Relaxed structures from a DFT study of one Ir atom on free-standing monolayer 1H-MoS2 with O in place of both S atoms of one column

They can include metastable forms and reference structures, such as a clean host or a free molecule. Learned potentials proposed many of the starting structures, and made any amorphous part.

A slab (IrMo27O2S52, net moment 3 μB), relaxed in r2SCAN+rVV10:
82
Lattice="14.2758 8.2421 0 -14.2758 8.2421 0 0 0 17" pbc="T T F"
S -1.57 2.691 6.345
S -3.174 5.482 6.348
S -0.003 5.48 6.346
S 1.569 2.681 6.363
S -6.361 5.498 6.359
S 3.165 5.473 6.355
S 6.347 5.489 6.36
S 9.535 5.505 6.377
S -11.183 8.238 6.411
S -7.968 8.248 6.379
S -4.769 8.248 6.364
S -1.587 8.249 6.364
S 1.58 8.244 6.363
S 4.759 8.242 6.359
S 7.951 8.245 6.362
S 11.169 8.25 6.372
S -9.529 10.973 6.372
S -6.342 10.992 6.372
S -3.156 11.01 6.383
S 0.012 11.009 6.402
S 3.15 11.017 6.392
S 6.329 10.996 6.368
S 9.516 10.982 6.353
S -1.534 13.8 6.439
S 4.713 13.75 6.398
S 1.493 13.812 6.51
O -14.266 8.244 6.793
Mo -1.477 0.884 7.917
Mo 1.471 0.878 7.94
Mo -3.165 3.643 7.901
Mo -0.005 3.642 7.902
Mo 3.156 3.642 7.917
Mo -6.346 3.662 7.913
Mo 6.338 3.66 7.922
Mo -7.941 6.414 7.928
Mo -4.76 6.404 7.908
Mo -1.589 6.399 7.905
Mo 1.581 6.397 7.907
Mo 4.753 6.401 7.91
Mo 7.933 6.413 7.919
Mo -9.557 9.16 7.945
Mo -6.359 9.158 7.924
Mo -3.177 9.159 7.922
Mo -0.003 9.152 7.933
Mo 3.173 9.151 7.919
Mo 6.352 9.156 7.915
Mo 9.546 9.164 7.918
Mo -4.755 11.912 7.935
Mo 4.751 11.908 7.943
Mo -11.123 6.43 7.997
Mo 11.103 6.436 7.953
Mo -1.565 11.902 7.959
Mo 1.576 11.899 7.993
Mo -0.05 14.843 8.017
O -0.023 0.119 9.125
S -1.574 2.712 9.461
S 1.557 2.716 9.475
S -4.751 2.751 9.465
S 4.745 2.754 9.483
S -9.489 5.499 9.508
S -6.34 5.493 9.47
S -3.17 5.477 9.458
S -0.006 5.477 9.459
S 3.162 5.481 9.465
S 6.338 5.497 9.471
S 9.5 5.504 9.49
S -7.95 8.246 9.485
S -4.766 8.233 9.47
S -1.595 8.223 9.473
S 1.588 8.222 9.472
S 4.765 8.23 9.467
S 7.948 8.249 9.47
S -11.19 8.278 9.517
S 11.17 8.281 9.479
S 3.192 10.948 9.503
S -6.352 10.989 9.481
S -3.18 10.98 9.491
S -0.007 10.965 9.518
S 6.354 10.983 9.478
S -1.625 13.734 9.541
S 1.812 13.606 9.748
Ir 0.087 14.479 10.655

A slab (IrMo27O2S52, net moment 3 μB), relaxed in r2SCAN+rVV10:
82
Lattice="14.2758 8.2421 0 -14.2758 8.2421 0 0 0 17" pbc="T T F"
S -1.563 2.664 6.385
S 1.566 2.682 6.366
S 4.752 2.744 6.361
S -6.346 5.492 6.367
S -3.166 5.463 6.376
S -0.004 5.473 6.363
S 3.164 5.477 6.362
S 6.349 5.497 6.376
S 9.548 5.513 6.423
S -7.951 8.245 6.362
S -4.753 8.242 6.375
S -1.592 8.241 6.376
S 1.582 8.243 6.367
S 4.76 8.248 6.375
S 7.959 8.245 6.398
S 11.175 8.233 6.44
S -11.171 8.258 6.366
S -6.341 10.993 6.376
S -3.157 11.014 6.398
S -0.014 11.01 6.386
S 3.147 11.012 6.375
S 6.341 10.987 6.376
S 9.527 10.968 6.387
S 4.738 13.745 6.363
S -1.558 13.804 6.44
S 1.526 13.799 6.384
O 0.012 0.008 6.77
Mo 1.483 0.857 7.93
Mo -3.157 3.628 7.938
Mo 0.006 3.635 7.922
Mo 3.159 3.636 7.917
Mo -6.346 3.664 7.928
Mo 6.335 3.658 7.927
Mo -11.125 6.43 7.922
Mo -7.945 6.413 7.917
Mo -4.756 6.4 7.925
Mo -1.584 6.395 7.924
Mo 1.58 6.398 7.917
Mo 4.746 6.404 7.922
Mo -9.548 9.161 7.917
Mo -6.357 9.151 7.922
Mo -3.171 9.161 7.94
Mo -0.001 9.157 7.928
Mo 3.164 9.167 7.924
Mo 6.348 9.159 7.939
Mo 1.563 11.937 7.937
Mo 4.745 11.916 7.924
Mo -1.429 0.849 7.955
Mo 7.921 6.413 7.955
Mo 11.114 6.417 7.967
Mo 9.534 9.157 7.965
Mo -4.762 11.897 7.955
Mo -1.578 11.922 7.965
Mo 0.021 14.823 7.955
O 0.037 0.022 9.125
S -1.545 2.7 9.49
S 1.573 2.691 9.476
S 4.744 2.739 9.476
S -4.762 2.76 9.495
S -9.532 5.508 9.476
S -6.353 5.5 9.477
S -3.166 5.475 9.481
S 0.003 5.476 9.477
S 3.158 5.474 9.472
S 6.315 5.489 9.488
S -7.957 8.241 9.472
S -4.765 8.234 9.48
S -1.584 8.23 9.483
S 1.586 8.233 9.477
S 4.747 8.241 9.48
S 7.934 8.245 9.507
S -11.159 8.26 9.476
S -6.366 10.968 9.489
S -3.168 10.993 9.507
S 0.009 10.981 9.495
S 3.158 11.006 9.481
S 6.334 10.999 9.483
S 1.566 13.797 9.49
S 9.403 5.43 9.599
S 11.198 8.377 9.61
S -1.421 13.752 9.61
Ir 11.103 6.409 10.639

A slab (IrMo27O2S52, net moment 3 μB), relaxed in r2SCAN+rVV10:
82
Lattice="14.2758 8.2421 0 -14.2758 8.2421 0 0 0 17" pbc="T T F"
S -1.543 2.667 6.441
S 1.542 2.666 6.44
S -3.162 5.446 6.397
S -0.001 5.436 6.423
S 3.158 5.446 6.399
S -6.345 5.476 6.375
S 6.342 5.477 6.376
S -11.188 8.24 6.384
S -7.963 8.23 6.375
S -4.763 8.215 6.374
S -1.587 8.214 6.376
S 1.584 8.214 6.377
S 4.76 8.214 6.376
S 7.962 8.23 6.376
S 11.187 8.241 6.386
S -9.542 10.968 6.386
S -6.348 10.97 6.367
S -3.162 10.983 6.362
S -0.001 10.974 6.361
S 3.159 10.982 6.363
S 6.346 10.969 6.367
S 9.541 10.969 6.387
S -4.742 13.729 6.364
S 4.74 13.727 6.363
S -1.541 13.765 6.366
S 1.538 13.764 6.366
O -0.002 16.446 6.771
Mo -7.948 6.393 7.923
Mo -4.759 6.385 7.939
Mo 4.756 6.384 7.94
Mo 7.945 6.394 7.924
Mo -9.557 9.139 7.937
Mo -6.357 9.138 7.924
Mo -3.174 9.15 7.922
Mo -0.001 9.145 7.928
Mo 3.171 9.149 7.923
Mo 6.355 9.138 7.925
Mo 9.555 9.139 7.938
Mo -7.931 11.883 7.928
Mo -4.752 11.894 7.917
Mo -1.57 11.908 7.917
Mo 1.568 11.907 7.917
Mo 4.749 11.893 7.917
Mo 7.929 11.883 7.928
Mo -3.146 14.639 7.923
Mo 3.144 14.638 7.922
Mo -0.001 14.748 7.93
Mo -3.163 3.627 7.965
Mo 0.001 3.628 7.967
Mo 3.161 3.624 7.965
Mo -1.595 6.396 7.954
Mo 1.59 6.395 7.956
Mo -12.826 9.031 7.955
Mo 12.826 9.032 7.956
O 0 16.418 9.126
S -6.359 5.476 9.483
S -3.175 5.468 9.507
S 3.171 5.466 9.508
S 6.356 5.476 9.483
S -11.166 8.206 9.49
S -7.953 8.223 9.48
S -4.764 8.229 9.479
S -1.597 8.248 9.488
S 1.594 8.248 9.489
S 4.761 8.229 9.48
S 7.951 8.223 9.481
S 11.165 8.207 9.491
S -9.505 10.962 9.495
S -6.337 10.971 9.477
S -3.163 10.989 9.472
S -0.001 10.983 9.477
S 3.16 10.989 9.472
S 6.335 10.971 9.477
S 9.504 10.964 9.496
S -4.742 13.721 9.477
S 4.74 13.72 9.476
S -1.544 13.753 9.477
S 1.542 13.753 9.477
S -1.656 2.576 9.612
S 1.655 2.572 9.609
S -0.004 5.603 9.599
Ir 0.003 3.642 10.639

A slab (IrMo27O2S52, net moment 3 μB), relaxed in r2SCAN+rVV10:
82
Lattice="14.2758 8.2421 0 -14.2758 8.2421 0 0 0 17" pbc="T T F"
S 10.932 8.167 6.631
S -4.748 2.789 6.827
S -6.353 5.503 6.807
S 6.301 5.477 6.821
S -7.954 8.249 6.826
S -1.582 8.238 6.835
S 1.573 8.219 6.846
S 4.725 8.214 6.82
S 7.874 8.237 6.785
S -4.759 8.26 6.803
S -6.374 10.991 6.807
S -3.16 11.011 6.802
S 0.002 10.994 6.819
S 3.163 10.986 6.809
S 6.331 10.985 6.802
S -4.791 13.706 6.773
S 4.746 13.742 6.822
S -1.498 13.788 6.83
S 4.701 2.741 6.879
S -0.001 5.45 6.943
S 3.129 5.438 6.893
S -3.16 5.497 6.862
S -11.147 8.251 6.89
S 1.567 13.776 6.856
S -1.556 2.778 6.952
S 1.497 2.657 7.075
O 0.072 16.43 7.427
Mo 12.629 8.952 8.094
Mo 7.912 6.402 8.344
Mo 11.076 6.395 8.308
Mo 9.467 9.157 8.325
Mo 6.333 3.656 8.39
Mo -7.933 6.408 8.372
Mo -4.776 6.439 8.368
Mo -1.591 6.446 8.435
Mo 1.58 6.424 8.448
Mo 4.739 6.398 8.4
Mo -9.512 9.144 8.422
Mo 6.318 9.148 8.359
Mo -6.349 9.166 8.364
Mo -3.174 9.183 8.365
Mo -0.006 9.173 8.388
Mo 3.165 9.159 8.378
Mo -4.769 11.905 8.35
Mo -1.576 11.933 8.367
Mo 1.592 11.899 8.379
Mo 4.754 11.898 8.365
Mo 7.914 11.906 8.362
Mo 3.191 14.639 8.419
Mo 3.161 3.637 8.489
Mo -3.209 3.703 8.46
Mo 0.074 14.694 8.469
Mo -12.63 8.991 8.601
Mo -0.038 3.766 8.65
S 11.102 8.244 9.793
S -6.353 5.494 9.922
S 6.353 5.497 9.933
S 9.513 5.499 9.893
S -7.897 8.231 9.94
S 4.751 8.244 9.935
S 7.914 8.232 9.9
S -4.765 8.273 9.919
S -6.336 10.993 9.924
S -3.174 11.02 9.914
S -0.009 11.008 9.933
S 3.179 10.985 9.931
S 6.334 10.978 9.917
S 9.466 10.963 9.926
S 4.786 13.706 9.944
S -1.583 13.779 9.921
O 0.503 16.159 9.904
Ir -0.604 1.316 9.999
S 3.183 5.504 10.001
S -3.238 5.582 9.963
S -1.606 8.3 9.953
S 1.588 8.289 9.959
S -9.481 10.979 9.988
S 1.612 13.676 9.973
S 1.627 2.704 10.13
S 0.008 5.654 10.073
S -10.979 8.176 10.053
S -1.702 3.232 10.369

A slab (IrMo27O2S52, net moment 3 μB), relaxed in r2SCAN+rVV10:
82
Lattice="14.2758 8.2421 0 -14.2758 8.2421 0 0 0 17" pbc="T T F"
S -1.46 2.749 6.949
S -6.268 5.444 6.947
S 6.238 5.398 6.931
S 9.418 5.441 6.947
S -9.437 5.458 6.938
S 0.04 5.548 6.924
S 3.14 5.472 6.942
S -3.112 5.611 6.877
S 7.599 8.083 6.853
S 10.715 8.116 6.872
S -10.902 8.175 6.885
S -7.823 8.19 6.934
S 4.623 8.216 6.934
S -4.698 8.266 6.942
S -1.556 8.312 6.94
S 1.548 8.289 6.936
S -9.479 10.93 6.938
S -6.33 10.954 6.937
S 3.167 11.02 6.943
S 6.352 10.959 6.949
S -0.001 11.083 6.946
S 1.631 13.79 6.94
S 1.695 2.698 6.958
S 9.607 10.884 7.019
S -3.131 11.061 6.95
S -1.525 13.934 6.983
O -13.822 8.189 7.3
Ir -0.607 1.145 8.5
Mo 3.227 3.632 8.5
Mo 0.104 3.764 8.5
Mo -3.079 3.925 8.5
Mo 7.76 6.317 8.5
Mo -10.993 6.393 8.5
Mo -7.845 6.369 8.5
Mo -4.692 6.43 8.5
Mo 4.687 6.375 8.5
Mo 10.972 6.397 8.5
Mo -1.545 6.476 8.5
Mo 1.579 6.451 8.5
Mo 9.03 8.873 8.5
Mo -12.374 9.02 8.5
Mo -9.396 9.093 8.5
Mo -6.285 9.139 8.5
Mo 6.186 9.1 8.5
Mo -3.129 9.213 8.5
Mo -0.001 9.235 8.5
Mo 3.107 9.183 8.5
Mo 11.334 9.67 8.5
Mo -7.937 11.838 8.5
Mo -4.775 11.886 8.5
Mo 4.783 11.888 8.5
Mo 7.965 11.857 8.5
Mo -1.558 12.03 8.5
Mo 1.603 11.961 8.5
Mo 0.169 14.821 8.5
O -13.821 8.189 9.701
S 1.694 2.697 10.043
S 9.607 10.884 9.981
S -1.525 13.934 10.018
S -1.46 2.749 10.051
S -6.268 5.444 10.053
S 6.238 5.398 10.07
S 9.418 5.441 10.054
S -9.437 5.458 10.063
S 0.04 5.548 10.077
S 3.14 5.472 10.059
S -3.112 5.611 10.124
S 7.599 8.083 10.147
S 10.715 8.116 10.128
S -10.902 8.175 10.115
S -7.823 8.19 10.067
S 4.623 8.216 10.066
S -4.698 8.266 10.058
S -1.557 8.312 10.061
S 1.548 8.289 10.065
S -9.479 10.929 10.063
S -6.33 10.954 10.064
S 3.167 11.02 10.058
S 6.352 10.959 10.051
S -3.131 11.061 10.051
S -0.001 11.083 10.055
S 1.631 13.79 10.061

A slab (IrMo27O2S52, net moment 3 μB), relaxed in r2SCAN+rVV10:
82
Lattice="14.2758 8.2421 0 -14.2758 8.2421 0 0 0 17" pbc="T T F"
Ir 12.753 9.12 6.387
S -1.512 2.855 7.353
S 11.046 8.122 7.351
S -4.745 2.739 7.453
S 1.58 2.687 7.487
S -9.532 5.503 7.488
S -6.344 5.5 7.483
S -3.164 5.499 7.48
S 0.021 5.502 7.489
S 3.174 5.476 7.502
S 6.348 5.487 7.498
S -7.943 8.245 7.495
S -4.754 8.247 7.499
S -1.579 8.243 7.499
S 1.593 8.24 7.503
S 4.757 8.235 7.499
S 7.931 8.233 7.479
S -11.16 8.254 7.49
S -9.514 10.983 7.495
S -6.339 10.984 7.503
S -3.156 10.997 7.502
S 0.007 10.99 7.495
S 3.164 10.998 7.495
S 6.34 10.986 7.483
S -4.754 13.714 7.488
S -1.537 13.772 7.487
S 1.547 13.779 7.49
O -14.271 8.239 7.809
Mo -1.47 0.849 9.015
Mo 1.484 0.856 9.033
Mo -3.155 3.639 9.007
Mo 3.167 3.632 9.048
Mo -6.335 3.657 9.023
Mo 0.023 3.653 9.034
Mo -11.128 6.424 9.042
Mo -7.939 6.41 9.043
Mo -4.751 6.404 9.043
Mo -1.576 6.401 9.045
Mo 7.945 6.406 9.044
Mo -9.542 9.155 9.047
Mo 6.354 9.154 9.043
Mo 9.547 9.155 9.006
Mo -1.562 11.925 9.048
Mo 1.576 11.928 9.047
Mo 4.755 11.912 9.043
Mo -3.152 14.638 9.034
Mo 0 14.77 9.033
Mo 1.593 6.403 9.058
Mo 4.761 6.4 9.055
Mo -6.349 9.153 9.055
Mo -3.163 9.161 9.055
Mo 0.007 9.159 9.056
Mo 3.175 9.164 9.055
Mo -7.928 11.898 9.056
Mo -4.749 11.903 9.058
O -0.004 0.002 10.161
S -1.558 2.668 10.55
S 11.186 8.257 10.549
S -4.734 2.733 10.564
S 1.568 2.672 10.594
S -9.532 5.503 10.598
S -6.341 5.482 10.59
S -3.16 5.46 10.588
S 0.004 5.476 10.608
S 3.173 5.468 10.609
S 6.356 5.494 10.607
S -7.949 8.237 10.603
S -4.754 8.234 10.605
S -1.58 8.233 10.608
S 1.594 8.241 10.613
S 4.769 8.242 10.605
S 7.967 8.248 10.587
S -11.172 8.254 10.594
S -9.523 10.977 10.608
S -6.34 10.983 10.613
S -3.149 11.002 10.609
S 0.008 11 10.608
S 3.168 11.007 10.603
S 6.357 10.992 10.59
S -4.74 13.743 10.607
S -1.53 13.789 10.594
S 1.541 13.789 10.594

A slab (IrMo27O2S52, net moment 3 μB), relaxed in r2SCAN+rVV10:
82
Lattice="14.2758 8.2421 0 -14.2758 8.2421 0 0 0 17" pbc="T T F"
S -4.731 2.73 6.94
S -9.267 5.357 6.86
S -6.226 5.465 6.934
S -3.124 5.517 6.945
S 6.291 5.487 6.945
S 9.43 5.481 6.932
S 3.144 5.566 6.937
S -0.027 5.713 6.887
S -10.905 8.079 6.908
S -7.849 8.206 6.944
S 7.903 8.217 6.935
S 11.013 8.212 6.897
S -4.726 8.254 6.937
S 1.585 8.347 6.94
S 4.74 8.27 6.94
S -1.588 8.355 6.934
S 6.411 10.935 6.935
S -6.373 10.983 6.944
S -3.207 11.02 6.94
S 0.009 11.091 6.946
S 3.176 11.053 6.948
S -1.732 13.724 6.868
S -1.597 2.734 6.98
S 4.718 2.733 6.956
S 1.513 2.94 6.971
S 1.567 13.924 7.011
O 14.041 8.145 7.309
Ir 0.653 1.526 8.5
Mo -6.29 3.635 8.5
Mo -3.168 3.667 8.499
Mo 6.309 3.652 8.5
Mo 3.177 3.754 8.5
Mo -0.058 4.005 8.499
Mo -10.673 6.212 8.5
Mo -7.792 6.343 8.5
Mo -4.691 6.422 8.5
Mo 4.723 6.447 8.5
Mo 7.874 6.398 8.5
Mo 10.995 6.397 8.5
Mo -1.577 6.539 8.499
Mo 1.562 6.527 8.499
Mo -12.584 7.742 8.501
Mo 12.536 9.003 8.5
Mo -9.424 9.122 8.5
Mo -6.308 9.148 8.5
Mo 6.35 9.134 8.5
Mo 9.485 9.131 8.5
Mo -3.178 9.21 8.5
Mo 3.174 9.225 8.499
Mo -0.003 9.262 8.499
Mo -4.804 11.913 8.5
Mo 4.854 11.855 8.5
Mo -1.631 11.95 8.5
Mo 1.59 11.991 8.5
Mo -0.35 14.642 8.5
O 14.041 8.145 9.692
S -1.597 2.735 10.019
S 4.718 2.733 10.044
S 1.512 2.941 10.028
S 1.567 13.924 9.989
S -4.731 2.73 10.059
S -9.267 5.356 10.14
S -6.225 5.465 10.065
S -3.123 5.517 10.054
S 6.291 5.488 10.055
S 9.43 5.481 10.068
S 3.143 5.566 10.062
S -0.027 5.713 10.111
S -10.905 8.079 10.093
S -7.849 8.206 10.057
S 7.903 8.217 10.064
S 11.013 8.212 10.103
S -4.726 8.254 10.062
S 1.585 8.347 10.058
S 4.74 8.27 10.059
S -1.587 8.355 10.064
S 6.412 10.935 10.064
S -6.373 10.983 10.056
S -3.207 11.02 10.06
S 0.009 11.09 10.053
S 3.176 11.053 10.051
S -1.732 13.724 10.131

A slab (IrMo27O2S52, net moment 3 μB), relaxed in r2SCAN+rVV10:
82
Lattice="14.2758 8.2421 0 -14.2758 8.2421 0 0 0 17" pbc="T T F"
S 9.518 5.506 6.345
S -3.175 11.001 6.347
S -1.56 13.785 6.343
S -1.556 2.688 6.412
S -4.752 2.752 6.371
S 4.721 2.755 6.401
S -9.549 5.511 6.377
S -6.362 5.502 6.371
S -3.173 5.466 6.378
S -0.003 5.455 6.398
S 3.146 5.468 6.391
S 6.332 5.495 6.362
S -4.772 8.237 6.363
S -1.595 8.233 6.358
S 1.575 8.231 6.368
S 4.745 8.25 6.357
S -11.198 8.262 6.438
S -7.971 8.252 6.383
S 7.94 8.253 6.354
S 11.156 8.267 6.362
S -6.363 10.991 6.363
S -0.007 10.998 6.351
S 3.146 11.011 6.362
S 6.335 11 6.36
S 1.533 13.796 6.371
S 1.553 2.636 6.51
O -0.02 0.014 6.792
Mo -3.168 3.633 7.945
Mo 6.337 3.67 7.932
Mo -7.952 6.416 7.934
Mo -4.765 6.404 7.924
Mo -1.598 6.407 7.927
Mo 1.574 6.409 7.942
Mo 4.751 6.421 7.918
Mo 7.932 6.419 7.906
Mo 11.111 6.424 7.902
Mo 12.767 9.083 7.94
Mo -6.357 9.16 7.921
Mo -3.18 9.166 7.907
Mo -0.013 9.164 7.912
Mo 3.157 9.171 7.914
Mo 6.342 9.164 7.909
Mo 9.53 9.161 7.917
Mo -4.761 11.915 7.903
Mo -1.586 11.928 7.9
Mo 1.553 11.933 7.916
Mo 4.742 11.912 7.918
Mo 7.923 11.907 7.921
Mo -0.041 14.77 7.915
Mo -0.02 3.643 7.998
Mo 3.17 3.665 7.992
Mo -12.843 9.026 8.016
Mo -9.54 9.184 7.958
Mo 3.137 14.646 7.953
O -0.104 16.411 9.124
S -1.588 2.66 9.517
S 4.77 2.76 9.517
S -6.354 5.496 9.48
S -3.18 5.483 9.485
S -0.031 5.524 9.508
S 3.186 5.539 9.502
S 6.348 5.513 9.471
S 9.521 5.505 9.458
S -11.097 8.218 9.539
S -7.933 8.247 9.49
S -4.761 8.247 9.469
S 7.934 8.247 9.464
S 11.131 8.239 9.475
S -1.601 8.254 9.469
S 1.573 8.26 9.477
S 4.753 8.26 9.466
S -6.337 10.998 9.472
S -3.172 11.007 9.457
S -0.021 11.001 9.464
S 3.144 11.007 9.469
S 6.333 10.989 9.471
S 9.504 10.981 9.483
S 4.745 13.724 9.489
S -1.575 13.771 9.46
S 1.505 13.781 9.478
S 1.574 3.016 9.749
Ir 1.68 1.087 10.657

A slab (IrMo27O2S52, net moment 3 μB), relaxed in r2SCAN+rVV10:
82
Lattice="14.2758 8.2421 0 -14.2758 8.2421 0 0 0 17" pbc="T T F"
S -1.713 3.035 6.772
S 1.555 2.672 6.881
S -6.356 5.512 6.943
S -0.013 5.527 6.907
S 3.159 5.475 6.903
S 6.355 5.505 6.922
S -3.229 5.556 6.94
S -11.053 8.208 6.871
S -7.916 8.247 6.919
S 1.578 8.243 6.918
S 4.753 8.229 6.922
S 11.078 8.238 6.856
S -4.764 8.279 6.936
S -1.6 8.258 6.931
S 7.937 8.261 6.942
S -9.515 10.987 6.9
S -6.338 11.012 6.925
S -3.162 11.017 6.936
S -0.002 10.987 6.929
S 3.179 10.967 6.923
S 6.332 10.986 6.936
S 1.618 13.677 6.907
S 4.775 13.72 6.92
S -1.536 13.777 6.945
S -4.801 2.774 6.963
S 9.547 5.52 6.95
Ir -1.16 0.925 7.121
O 0.383 16.175 7.107
Mo 3.146 3.625 8.44
Mo -0.038 3.684 8.432
Mo -12.671 9.021 8.394
Mo 6.337 3.67 8.47
Mo -3.282 3.75 8.516
Mo -7.939 6.423 8.487
Mo -1.604 6.429 8.487
Mo 1.577 6.406 8.463
Mo 4.746 6.393 8.469
Mo 7.935 6.423 8.493
Mo 11.127 6.426 8.516
Mo -4.782 6.462 8.504
Mo 3.168 9.142 8.48
Mo 6.326 9.149 8.489
Mo -9.513 9.153 8.458
Mo -6.351 9.185 8.486
Mo -3.174 9.186 8.493
Mo -0.004 9.158 8.482
Mo 9.478 9.209 8.517
Mo -4.756 11.924 8.492
Mo -1.568 11.925 8.491
Mo 1.603 11.877 8.483
Mo 4.749 11.895 8.488
Mo 7.892 11.923 8.507
Mo 0.098 14.638 8.458
Mo 3.189 14.635 8.464
Mo -1.405 0.815 9.396
O 0.217 16.324 9.645
S 1.538 2.647 9.945
S 4.734 2.746 10.009
S 0.003 5.488 10.012
S 3.152 5.451 10.009
S 6.333 5.493 10.031
S -11.112 8.241 10.006
S 1.581 8.225 10.032
S 4.741 8.214 10.036
S -7.943 8.261 10.035
S -1.588 8.255 10.044
S -6.359 11.014 10.039
S -3.163 11.018 10.048
S 0.005 10.982 10.043
S 3.174 10.965 10.046
S 1.608 13.712 10.035
S 4.755 13.735 10.041
S -1.518 13.768 10.034
S -4.824 2.787 10.074
S -6.371 5.526 10.057
S 9.517 5.5 10.055
S -3.207 5.569 10.071
S 7.897 8.245 10.058
S -4.771 8.291 10.055
S 6.313 10.979 10.052
S -1.632 2.953 10.171
S 10.939 8.182 10.228

A slab (IrMo27O2S52, net moment 3 μB), relaxed in r2SCAN+rVV10:
82
Lattice="14.2758 8.2421 0 -14.2758 8.2421 0 0 0 17" pbc="T T F"
S -1.615 2.817 6.842
S 10.839 8.221 6.787
S 1.572 2.688 6.93
S 4.76 2.754 6.92
S -9.495 5.491 6.917
S -6.349 5.513 6.936
S -3.193 5.495 6.94
S -0.009 5.473 6.942
S 3.154 5.478 6.929
S 6.33 5.505 6.928
S 9.494 5.5 6.913
S -11.035 8.243 6.896
S -1.592 8.237 6.921
S 1.572 8.232 6.922
S 4.729 8.233 6.932
S -7.908 8.252 6.919
S -4.752 8.262 6.922
S 7.866 8.266 6.939
S -6.347 11.004 6.917
S -3.163 11.016 6.906
S 0.002 10.992 6.901
S 3.177 10.976 6.917
S 6.325 10.994 6.94
S 1.638 13.707 6.872
S -1.539 13.8 6.887
S -4.804 2.777 6.962
O -13.817 8.041 7.085
Ir 12.936 8.85 7.101
Mo 11.076 6.437 8.445
Mo -12.636 9.075 8.439
Mo -1.566 11.948 8.445
Mo 0.121 14.698 8.396
Mo -0.009 3.649 8.501
Mo 3.161 3.639 8.478
Mo -6.381 3.692 8.506
Mo -3.246 3.689 8.517
Mo 6.342 3.672 8.478
Mo -11.081 6.407 8.459
Mo -7.929 6.428 8.485
Mo -4.763 6.441 8.49
Mo -1.596 6.41 8.491
Mo 1.571 6.405 8.486
Mo 4.735 6.402 8.487
Mo 7.912 6.423 8.487
Mo -9.488 9.162 8.475
Mo -6.335 9.177 8.478
Mo -3.165 9.184 8.471
Mo -0.009 9.165 8.47
Mo 3.15 9.153 8.483
Mo 6.295 9.156 8.5
Mo 9.401 9.216 8.517
Mo -4.759 11.922 8.466
Mo 1.594 11.903 8.458
Mo 4.745 11.909 8.484
Mo -1.404 0.813 9.387
O -14.028 8.126 9.637
S 1.583 2.671 10.014
S 4.761 2.751 10.034
S -9.519 5.503 10.038
S -0.004 5.497 10.048
S 3.152 5.472 10.039
S 6.332 5.495 10.04
S 9.523 5.501 10.019
S -11.079 8.242 10.023
S 1.562 8.244 10.036
S -7.915 8.26 10.041
S -4.747 8.279 10.037
S -1.59 8.258 10.031
S -6.337 11.01 10.031
S -3.147 11.032 10.013
S -0.008 11.011 10.012
S 3.153 10.991 10.034
S 1.586 13.745 10.005
S -1.522 13.824 9.955
S -4.827 2.791 10.074
S -6.356 5.533 10.051
S -3.195 5.535 10.06
S 4.715 8.23 10.05
S 7.857 8.241 10.069
S 6.305 10.998 10.054
S -1.619 2.926 10.213
S 10.912 8.187 10.177
